Relaxed structures: CuHgInTe3

Films of CuHgInTe3 with (010) faces were cut to different thicknesses. Each has the bulk's composition, and bare surfaces. Indices refer to the conventional cell of the ordered crystal (Cm). The in-plane lattice was held at the bulk's, and all atoms relaxed.

The (010) surface of CuHgInTe3 (Cm), 4.4 Å film, relaxed in r2SCAN:
12
Lattice="13.4678 0.0014 0 -0.0004 6.3566 0 0 0 15.2228" pbc="T T F"
Te 13.454 1.567 6.13
Te 4.682 1.801 6.349
Te 8.795 1.866 6.327
In 11.246 2.829 7.183
Hg 2.203 2.854 7.197
Cu 6.729 2.913 7.371
Cu 13.463 6.092 7.852
In 4.512 6.007 8.039
Hg 8.937 6.033 8.026
Te 2.061 5.043 8.896
Te 11.415 4.98 8.874
Te 6.72 4.745 9.093

The (010) surface of CuHgInTe3 (Cm), 4.4 Å film, relaxed in PBEsol:
12
Lattice="13.3487 -0.0003 0 -0.0012 6.2941 0 0 0 15.2228" pbc="T T F"
Te 13.345 1.548 6.114
Te 4.652 1.79 6.35
Te 8.692 1.838 6.34
Hg 2.193 2.824 7.187
In 11.144 2.794 7.18
Cu 6.663 2.894 7.388
Cu 13.337 6.041 7.834
In 4.469 5.941 8.043
Hg 8.867 5.97 8.036
Te 11.326 4.937 8.873
Te 2.017 4.986 8.882
Te 6.671 4.695 9.109

The (010) surface of CuHgInTe3 (Cm), 6.7 Å film, relaxed in r2SCAN:
18
Lattice="13.4678 0.0014 0 -0.0004 6.3566 0 0 0 17.4457" pbc="T T F"
Te 8.846 1.639 6.193
Te 4.683 1.539 6.322
Te 0.001 1.384 6.375
In 11.21 2.832 6.918
Hg 2.347 2.841 7
Cu 6.758 2.781 7.055
In 4.561 0.065 8.723
Cu 13.389 0.294 8.723
Hg 8.66 0.391 8.723
Te 6.749 4.663 8.723
Te 11.297 4.984 8.723
Te 2.042 5.058 8.723
Hg 2.347 2.841 10.446
Cu 6.758 2.781 10.391
In 11.21 2.832 10.527
Te 0.001 1.384 11.071
Te 4.683 1.539 11.123
Te 8.846 1.639 11.252

The (010) surface of CuHgInTe3 (Cm), 6.7 Å film, relaxed in PBEsol:
18
Lattice="13.3487 -0.0003 0 -0.0012 6.2941 0 0 0 17.4457" pbc="T T F"
Te 8.745 1.6 6.225
Te 4.634 1.538 6.324
Te 0.007 1.36 6.392
In 11.097 2.795 6.947
Hg 2.315 2.828 7.022
Cu 6.691 2.746 7.081
In 4.527 0.089 8.723
Hg 8.67 0.316 8.723
Cu 13.272 0.311 8.723
Te 6.695 4.617 8.723
Te 2.012 5.028 8.723
Te 11.218 4.968 8.723
Cu 6.691 2.746 10.365
Hg 2.315 2.828 10.424
In 11.097 2.795 10.499
Te 0.007 1.36 11.054
Te 4.634 1.538 11.122
Te 8.745 1.6 11.221

The (010) surface of CuHgInTe3 (Cm), 8.9 Å film, relaxed in r2SCAN:
24
Lattice="13.4678 0.0014 0 -0.0004 6.3566 0 0 0 19.6685" pbc="T T F"
Te 4.699 1.585 6.248
Te 8.842 1.656 6.217
Te 13.465 1.382 6.264
Hg 2.308 2.769 7.038
In 11.225 2.728 7.089
Cu 6.758 2.77 7.115
In 4.568 0.005 8.536
Cu 13.428 0.154 8.526
Hg 8.776 0.117 8.576
Te 2.087 4.987 8.718
Te 11.344 4.924 8.802
Te 6.716 4.582 8.863
Te 13.451 1.405 10.805
Te 4.61 1.745 10.867
Te 8.821 1.81 10.951
In 11.302 3.184 11.133
Hg 2.042 3.294 11.093
Cu 6.694 3.331 11.143
Cu 0.024 5.948 12.554
In 4.491 5.905 12.58
Hg 9.042 5.948 12.631
Te 6.731 4.559 13.405
Te 11.433 4.764 13.42
Te 2.108 4.834 13.451

The (010) surface of CuHgInTe3 (Cm), 8.9 Å film, relaxed in PBEsol:
24
Lattice="13.3487 -0.0003 0 -0.0012 6.2941 0 0 0 19.6685" pbc="T T F"
Te 0.009 1.362 6.278
Te 4.652 1.588 6.256
Te 8.742 1.611 6.262
Cu 6.692 2.734 7.148
In 11.118 2.678 7.134
Hg 2.283 2.763 7.06
In 4.527 0.012 8.536
Cu 13.303 0.169 8.524
Hg 8.739 0.086 8.611
Te 2.047 4.95 8.738
Te 11.257 4.894 8.817
Te 6.661 4.529 8.882
Te 13.336 1.381 10.786
Te 4.583 1.747 10.852
Te 8.722 1.802 10.93
Hg 2.064 3.233 11.058
In 11.201 3.159 11.132
Cu 6.628 3.316 11.145
In 4.443 5.826 12.534
Cu 0.017 5.882 12.521
Hg 8.957 5.91 12.609
Te 6.683 4.509 13.39
Te 11.326 4.735 13.413
Te 2.067 4.758 13.406

The (010) surface of CuHgInTe3 (Cm), 11.1 Å film, relaxed in r2SCAN:
30
Lattice="13.4678 0.0014 0 -0.0004 6.3566 0 0 0 21.8914" pbc="T T F"
Te 8.847 1.627 6.158
Te 0.014 1.339 6.339
Te 4.682 1.495 6.292
Cu 6.753 2.722 7.039
In 11.221 2.718 7.012
Hg 2.34 2.759 7.04
Hg 8.751 0.108 8.539
Cu 13.429 0.182 8.647
In 4.565 6.326 8.636
Te 11.341 4.935 8.707
Te 2.068 4.981 8.703
Te 6.727 4.55 8.76
Te 13.436 1.404 10.946
Te 4.649 1.685 10.946
Te 8.856 1.699 10.946
Hg 2.174 3.202 10.946
Cu 6.761 3.21 10.946
In 11.252 3.177 10.946
Te 6.727 4.55 13.131
Cu 13.429 0.182 13.244
Te 11.341 4.935 13.184
Te 2.068 4.981 13.189
In 4.565 6.326 13.255
Hg 8.751 0.108 13.352
Cu 6.753 2.722 14.852
In 11.221 2.718 14.879
Hg 2.34 2.759 14.851
Te 0.014 1.339 15.552
Te 4.682 1.495 15.599
Te 8.847 1.627 15.733

The (010) surface of CuHgInTe3 (Cm), 11.1 Å film, relaxed in PBEsol:
30
Lattice="13.3487 -0.0003 0 -0.0012 6.2941 0 0 0 21.8914" pbc="T T F"
Te 8.746 1.588 6.203
Te 4.632 1.492 6.313
Te 0.021 1.309 6.378
Hg 2.308 2.743 7.075
Cu 6.686 2.691 7.074
In 11.11 2.678 7.056
Hg 8.72 0.086 8.574
Cu 13.311 0.188 8.67
Te 2.034 4.938 8.731
Te 11.254 4.906 8.726
In 4.527 6.273 8.654
Te 6.679 4.501 8.78
Te 13.325 1.379 10.946
Te 4.612 1.692 10.946
Te 8.753 1.676 10.946
In 11.143 3.139 10.946
Hg 2.164 3.171 10.946
Cu 6.697 3.189 10.946
Te 6.679 4.501 13.111
Cu 13.311 0.188 13.221
Te 2.034 4.938 13.161
Te 11.254 4.906 13.165
In 4.527 6.273 13.237
Hg 8.72 0.086 13.318
Hg 2.308 2.743 14.816
Cu 6.686 2.691 14.817
In 11.11 2.678 14.836
Te 0.021 1.309 15.513
Te 4.632 1.492 15.578
Te 8.746 1.588 15.688
